Relaxed structures: I41/amd ZrSiO4(110) on Fm-3m SnTe(100)

3 cells of ZrSiO4(110) on 4 of SnTe(100), with [1-10] along [011]; the film is strained by −0.2% and −4.1% in the plane and +2.9% along its normal. The learned potential PET-MAD placed the film on the substrate, for up to three pairs of terminations. DFT then relaxed up to 6 Å on each side of the interface, with the rest of the substrate held and the rest of the film rigid, and the same atoms of each slab alone.

The interface (96 O, 24 Si, 28 Sn, 28 Te and 24 Zr atoms), relaxed in r2SCAN+rVV10:
200
Lattice="-8.9622 0 0 -4.4811 -8.9622 0 0 0 53.76" pbc="T T F"
Te -11.213 -6.73 6.667
Te -6.732 -6.73 6.667
Te -6.732 -2.249 6.667
Te -2.251 -2.249 6.667
Sn -8.962 -8.942 6.771
Sn -4.481 -8.942 6.771
Sn -8.962 -4.461 6.771
Sn -4.481 -4.461 6.771
Sn -11.211 -6.718 9.689
Sn -6.73 -6.718 9.689
Sn -6.73 -2.237 9.689
Sn -2.249 -2.237 9.689
Te -8.978 -4.49 9.754
Te -4.497 -4.49 9.754
Te -4.497 -0.009 9.754
Te -0.016 -0.009 9.754
Te -11.203 -6.722 12.988
Te -6.722 -6.722 12.988
Sn -8.962 -4.481 12.988
Sn -4.481 -4.481 12.988
Te -6.722 -2.24 12.988
Te -2.24 -2.24 12.988
Sn -4.481 0 12.988
Sn 0 0 12.988
Sn -11.203 -6.722 16.157
Sn -6.722 -6.722 16.157
Te -8.962 -4.481 16.157
Te -4.481 -4.481 16.157
Sn -6.722 -2.24 16.157
Sn -2.24 -2.24 16.157
Te -4.481 0 16.157
Te 0 0 16.157
Te -11.203 -6.722 19.325
Te -6.722 -6.722 19.325
Sn -8.962 -4.481 19.325
Sn -4.481 -4.481 19.325
Te -6.722 -2.24 19.325
Te -2.24 -2.24 19.325
Sn -4.481 0 19.325
Sn 0 0 19.325
Te -8.98 -8.953 22.527
Te -9.003 -4.464 22.487
Te -4.472 -4.485 22.517
Te -4.496 -8.956 22.61
Sn -11.177 -6.73 22.593
Sn -6.7 -6.703 22.609
Sn -6.683 -2.266 22.596
Sn -2.239 -2.241 22.627
Sn -8.857 -8.953 25.515
Sn -8.9 -4.459 25.471
Te -6.76 -6.67 25.555
Sn -4.321 -4.592 25.556
Te -6.726 -2.272 25.571
Sn -8.823 -0.099 25.577
Te -11.19 -6.747 25.79
Te -2.295 -2.213 25.765
O -3.992 -4.593 28.331
O -8.389 -7.593 28.404
O -5.263 -7.151 28.422
O -9.659 -4.163 28.353
O -8.379 -1.598 28.411
O -5.227 -1.147 28.399
Si -9.054 -8.849 29.209
Si -4.593 -5.87 29.182
Si -9.046 -2.88 29.179
Zr -4.577 -8.852 29.381
Zr -9.058 -5.88 29.375
Zr -4.579 -2.86 29.373
O -3.634 -6.848 30.121
O -5.492 -4.859 30.145
O -8.131 -3.877 30.143
O -1.033 -1.891 30.12
O -9.983 -7.853 30.152
O -3.65 -0.891 30.153
O -3.202 -3.309 30.842
O -5.946 -8.437 30.873
O -7.678 -6.291 30.856
O -10.427 -5.438 30.853
O -5.952 -2.447 30.855
O -7.687 -0.306 30.869
Zr -11.303 -7.354 31.704
Si -6.816 -7.361 31.722
Zr -6.817 -4.371 31.702
Si -2.336 -4.372 31.712
Si -6.818 -1.38 31.721
Zr -2.329 -1.389 31.703
O -7.655 -8.427 32.592
O -5.981 -6.29 32.591
O -3.174 -5.438 32.584
O -10.463 -3.303 32.585
O -7.654 -2.452 32.588
O -5.981 -0.315 32.593
O -12.704 -7.779 33.234
O -9.895 -6.933 33.232
O -8.223 -4.793 33.232
O -5.412 -3.947 33.233
O -3.74 -1.809 33.23
O -0.93 -0.962 33.235
Zr -9.058 -8.852 34.111
Si -4.576 -8.851 34.113
Si -9.057 -5.864 34.113
Zr -4.576 -5.865 34.111
Zr -9.058 -2.878 34.111
Si -4.576 -2.877 34.113
O -5.417 -7.785 34.992
O -8.217 -6.932 34.99
O -9.898 -4.797 34.992
O -3.736 -3.944 34.99
O -5.417 -1.81 34.992
O -8.217 -0.957 34.99
O -10.457 -8.425 35.639
O -3.176 -6.29 35.637
O -5.976 -5.438 35.639
O -7.658 -3.303 35.637
O -1.495 -2.45 35.639
O -3.176 -0.316 35.637
Si -11.299 -7.357 36.516
Zr -6.816 -7.357 36.516
Si -6.818 -4.37 36.516
Zr -2.335 -4.369 36.516
Zr -6.816 -1.382 36.516
Si -2.337 -1.383 36.516
O -12.138 -8.424 37.396
O -10.462 -6.291 37.397
O -7.657 -5.436 37.396
O -5.981 -3.304 37.397
O -3.176 -2.449 37.396
O -1.5 -0.316 37.397
O -8.22 -7.785 38.04
O -5.415 -6.93 38.042
O -3.739 -4.798 38.04
O -9.896 -3.943 38.042
O -8.22 -1.81 38.04
O -5.415 -0.956 38.042
Si -9.057 -8.851 38.921
Zr -4.576 -8.852 38.92
Zr -9.058 -5.865 38.92
Si -4.576 -5.864 38.921
Si -9.057 -2.877 38.921
Zr -4.577 -2.878 38.92
O -9.898 -7.785 39.8
O -3.736 -6.932 39.799
O -5.417 -4.797 39.8
O -8.217 -3.944 39.799
O -0.936 -1.81 39.8
O -3.736 -0.957 39.799
O -5.976 -8.425 40.448
O -7.658 -6.29 40.445
O -10.457 -5.438 40.448
O -3.176 -3.303 40.445
O -5.976 -2.45 40.448
O -7.658 -0.316 40.445
Zr -11.297 -7.357 41.325
Si -6.818 -7.357 41.324
Zr -6.816 -4.369 41.325
Si -2.337 -4.37 41.324
Si -6.818 -1.383 41.324
Zr -2.335 -1.382 41.325
O -7.651 -8.428 42.205
O -5.987 -6.286 42.207
O -3.17 -5.441 42.205
O -10.468 -3.299 42.207
O -7.651 -2.454 42.205
O -5.987 -0.311 42.207
O -12.707 -7.779 42.843
O -9.891 -6.936 42.845
O -8.226 -4.791 42.843
O -5.41 -3.948 42.845
O -3.745 -1.804 42.843
O -0.929 -0.961 42.845
Zr -9.058 -8.852 43.739
Si -4.576 -8.851 43.711
Si -9.057 -5.863 43.711
Zr -4.577 -5.865 43.739
Zr -9.058 -2.877 43.739
Si -4.576 -2.876 43.711
O -5.45 -7.788 44.573
O -8.183 -6.926 44.572
O -9.931 -4.801 44.573
O -3.702 -3.938 44.572
O -5.45 -1.814 44.573
O -8.183 -0.951 44.572
O -10.355 -8.335 45.311
O -3.279 -6.381 45.308
O -5.874 -5.348 45.311
O -7.76 -3.394 45.308
O -1.393 -2.36 45.311
O -3.279 -0.406 45.308
Zr -6.817 -7.358 46.042
Zr -2.336 -4.371 46.042
Zr -6.817 -1.383 46.042
Si -11.298 -7.357 46.277
Si -6.817 -4.37 46.277
Si -2.336 -1.382 46.277
O -11.904 -8.655 47.079
O -10.695 -6.059 47.081
O -7.423 -5.667 47.079
O -6.214 -3.072 47.081
O -2.942 -2.68 47.079
O -1.733 -0.085 47.081

The strained slab of I41/amd ZrSiO4(110) alone (96 O, 24 Si and 24 Zr atoms), relaxed in r2SCAN+rVV10:
144
Lattice="-8.9622 0 0 -4.4811 -8.9622 0 0 0 32" pbc="T T F"
O -5.199 -7.155 6.648
O -9.68 -4.167 6.649
O -5.198 -1.18 6.649
O -8.44 -7.554 6.651
O -3.959 -4.566 6.651
O -8.44 -1.579 6.65
Si -9.061 -8.848 7.446
Si -4.58 -5.861 7.446
Si -9.061 -2.873 7.446
Zr -4.58 -8.848 7.668
Zr -9.061 -5.86 7.668
Zr -4.58 -2.873 7.668
O -10.003 -7.866 8.407
O -3.642 -6.842 8.411
O -5.522 -4.878 8.407
O -8.123 -3.854 8.41
O -1.041 -1.891 8.407
O -3.642 -0.867 8.411
O -5.95 -8.421 9.146
O -7.693 -6.287 9.147
O -10.431 -5.434 9.146
O -3.212 -3.299 9.147
O -5.95 -2.447 9.146
O -7.693 -0.312 9.147
Zr -11.302 -7.354 9.981
Si -6.821 -7.354 10.005
Zr -6.821 -4.367 9.981
Si -2.34 -4.367 10.006
Si -6.821 -1.379 10.005
Zr -2.34 -1.379 9.981
O -7.657 -8.424 10.874
O -5.985 -6.285 10.873
O -3.175 -5.436 10.874
O -10.466 -3.297 10.873
O -7.657 -2.449 10.874
O -5.985 -0.31 10.873
O -12.708 -7.777 11.512
O -9.896 -6.931 11.512
O -8.227 -4.79 11.512
O -5.415 -3.943 11.512
O -3.746 -1.802 11.512
O -0.933 -0.956 11.512
Zr -9.061 -8.849 12.393
Si -4.58 -8.848 12.395
Si -9.061 -5.86 12.395
Zr -4.58 -5.861 12.393
Zr -9.061 -2.874 12.393
Si -4.58 -2.873 12.395
O -5.42 -7.781 13.274
O -8.22 -6.928 13.272
O -9.901 -4.793 13.274
O -3.739 -3.94 13.272
O -5.42 -1.806 13.274
O -8.22 -0.953 13.272
O -10.461 -8.421 13.921
O -3.18 -6.286 13.919
O -5.98 -5.434 13.921
O -7.661 -3.299 13.919
O -1.499 -2.446 13.921
O -3.18 -0.312 13.919
Si -11.303 -7.354 14.798
Zr -6.82 -7.353 14.798
Si -6.822 -4.366 14.798
Zr -2.338 -4.365 14.798
Zr -6.82 -1.378 14.798
Si -2.341 -1.379 14.798
O -12.141 -8.42 15.678
O -10.466 -6.287 15.68
O -7.66 -5.433 15.678
O -5.985 -3.3 15.68
O -3.179 -2.445 15.678
O -1.504 -0.312 15.68
O -8.224 -7.781 16.322
O -5.419 -6.926 16.324
O -3.743 -4.794 16.322
O -9.9 -3.939 16.324
O -8.224 -1.806 16.322
O -5.419 -0.952 16.324
Si -9.061 -8.848 17.203
Zr -4.58 -8.849 17.202
Zr -9.061 -5.861 17.202
Si -4.58 -5.86 17.203
Si -9.061 -2.873 17.203
Zr -4.58 -2.874 17.202
O -9.901 -7.781 18.082
O -3.739 -6.928 18.081
O -5.42 -4.793 18.082
O -8.22 -3.94 18.081
O -0.939 -1.806 18.082
O -3.739 -0.953 18.081
O -5.98 -8.421 18.73
O -7.661 -6.286 18.727
O -10.461 -5.434 18.73
O -3.18 -3.299 18.727
O -5.98 -2.446 18.73
O -7.661 -0.312 18.727
Zr -11.301 -7.353 19.607
Si -6.822 -7.354 19.607
Zr -6.82 -4.365 19.607
Si -2.341 -4.366 19.607
Si -6.822 -1.379 19.607
Zr -2.338 -1.378 19.607
O -7.654 -8.424 20.487
O -5.991 -6.282 20.489
O -3.173 -5.437 20.487
O -10.472 -3.295 20.489
O -7.654 -2.45 20.487
O -5.991 -0.307 20.489
O -12.711 -7.775 21.125
O -9.895 -6.932 21.127
O -8.23 -4.787 21.125
O -5.414 -3.945 21.127
O -3.749 -1.8 21.125
O -0.932 -0.957 21.127
Zr -9.061 -8.848 22.021
Si -4.58 -8.847 21.993
Si -9.061 -5.859 21.993
Zr -4.58 -5.861 22.021
Zr -9.061 -2.873 22.021
Si -4.58 -2.872 21.993
O -5.454 -7.784 22.855
O -8.187 -6.922 22.854
O -9.935 -4.797 22.855
O -3.705 -3.934 22.854
O -5.454 -1.81 22.855
O -8.187 -0.947 22.854
O -10.359 -8.331 23.593
O -3.282 -6.377 23.59
O -5.878 -5.344 23.593
O -7.763 -3.39 23.59
O -1.397 -2.357 23.593
O -3.282 -0.402 23.59
Zr -6.821 -7.354 24.324
Zr -2.34 -4.367 24.324
Zr -6.821 -1.379 24.324
Si -11.302 -7.353 24.559
Si -6.821 -4.366 24.559
Si -2.34 -1.379 24.559
O -11.908 -8.651 25.361
O -10.699 -6.056 25.363
O -7.427 -5.663 25.361
O -6.218 -3.068 25.363
O -2.946 -2.676 25.361
O -1.737 -0.081 25.363
